Relaxed crystal structures

Sn3(PO4)F3 (R3), relaxed in PBE:
{"group": "R3", "cell": {"a": 12.433, "c": 4.733}, "sites": [["Sn", "9b", 0.1041, 0.545, 0], ["P", "3a", 0, 0, 0.835], ["O", "3a", 0, 0, 0.5021], ["O", "9b", 0.0828, 0.946, 0.9316], ["F", "9b", 0.1362, 0.3945, 0.0491]]}

SnB2O3F2 (P31m), relaxed in PBE:
{"group": "P31m", "cell": {"a": 4.561, "c": 4.973}, "sites": [["Sn", "1a", 0, 0, 0.725], ["B", "2b", "1/3", "2/3", 0.1098], ["F", "2b", "1/3", "2/3", 0.3956], ["O", "3c", 0.3991, 0, 0.0073]]}

LiBOF2 (Cc), relaxed in PBE:
{"group": "Cc", "cell": {"a": 9.075, "b": 5.541, "c": 4.471, "beta": 92.03}, "sites": [["Li", "4a", 0.167, 0.3289, 0.977], ["B", "4a", 0.0178, 0.1165, 0.4725], ["O", "4a", 0.0537, 0.082, 0.7844], ["F", "4a", 0.1082, 0.3341, 0.3836], ["F", "4a", 0.8681, 0.1958, 0.4195]]}

BeB2O3F2 (R3), relaxed in PBE:
{"group": "R3", "cell": {"a": 4.35, "c": 12.595}, "sites": [["Be", "3a", 0, 0, 0.9542], ["B", "3a", "2/3", "1/3", 0.0345], ["F", "3a", "2/3", "1/3", 0.1577], ["B", "3a", "1/3", "2/3", 0.0404], ["F", "3a", "1/3", "2/3", 0.1496], ["O", "9b", 0.3565, 0.0021, 0.0015]]}

BeBO2F (Cc), relaxed in PBE:
{"group": "Cc", "cell": {"a": 8.197, "b": 5.004, "c": 4.342, "beta": 91.04}, "sites": [["Be", "4a", 0.146, 0.3564, 0.176], ["B", "4a", 0.0209, 0.1414, 0.6603], ["O", "4a", 0.0479, 0.1124, -0.0051], ["O", "4a", 0.1111, 0.3553, 0.5326], ["F", "4a", 0.8408, 0.2115, 0.6118]]}

BeBO2F (P21), relaxed in PBE:
{"group": "P2_1", "cell": {"a": 4.811, "b": 4.339, "c": 4.991, "beta": 121.51}, "sites": [["Be", "2a", 0.3607, 0.168, 0.0324], ["B", "2a", 0.3855, 0.6567, 0.3369], ["O", "2a", 0.4391, -0.0079, 0.3604], ["O", "2a", 0.4309, 0.5243, 0.1032], ["F", "2a", 0.0254, 0.6092, 0.2341]]}

SrB2O2F4 (P21/c), relaxed in PBE:
{"group": "P2_1/c", "cell": {"a": 5.53, "b": 10.259, "c": 4.458, "beta": 112.13}, "sites": [["Sr", "2a", 0, 0, 0], ["B", "4e", 0.3616, 0.8099, 0.7533], ["O", "4e", 0.2908, 0.7962, 0.0302], ["F", "4e", 0.2203, 0.9313, 0.5918], ["F", "4e", 0.6345, 0.8447, 0.8448]]}

CaB2O2F4 (Fdd2), relaxed in PBE:
{"group": "Fdd2", "cell": {"a": 20.38, "b": 7.304, "c": 5.442}, "sites": [["Ca", "8a", 0, 0, 0], ["B", "16b", 0.9054, 0.1761, 0.5035], ["O", "16b", 0.8979, 0.8552, 0.8939], ["F", "16b", 0.9651, 0.1973, 0.6672], ["F", "16b", 0.9275, 0.0462, 0.3235]]}

BeB3O5F (P1), relaxed in PBE:
{"group": "P1", "cell": {"a": 4.675, "b": 4.652, "c": 4.255, "alpha": 89.75, "beta": 89.59, "gamma": 61.95}, "sites": [["Be", "1a", 0.038, 0.338, 0.672], ["B", "1a", 0.674, 0.9685, 0.6569], ["B", "1a", 0.3306, 0.0248, 0.1644], ["B", "1a", 1.0048, 0.6877, 0.1637], ["F", "1a", 0.7489, 0.2474, 0.609], ["O", "1a", 0.2347, 0.7891, 0.0921], ["O", "1a", 0.1009, 0.3542, 0.0357], ["O", "1a", 0.3651, 0.0712, 0.5063], ["O", "1a", 0.925, 0.6861, 0.5035], ["O", "1a", 0.6675, 0.9175, -0.001]]}
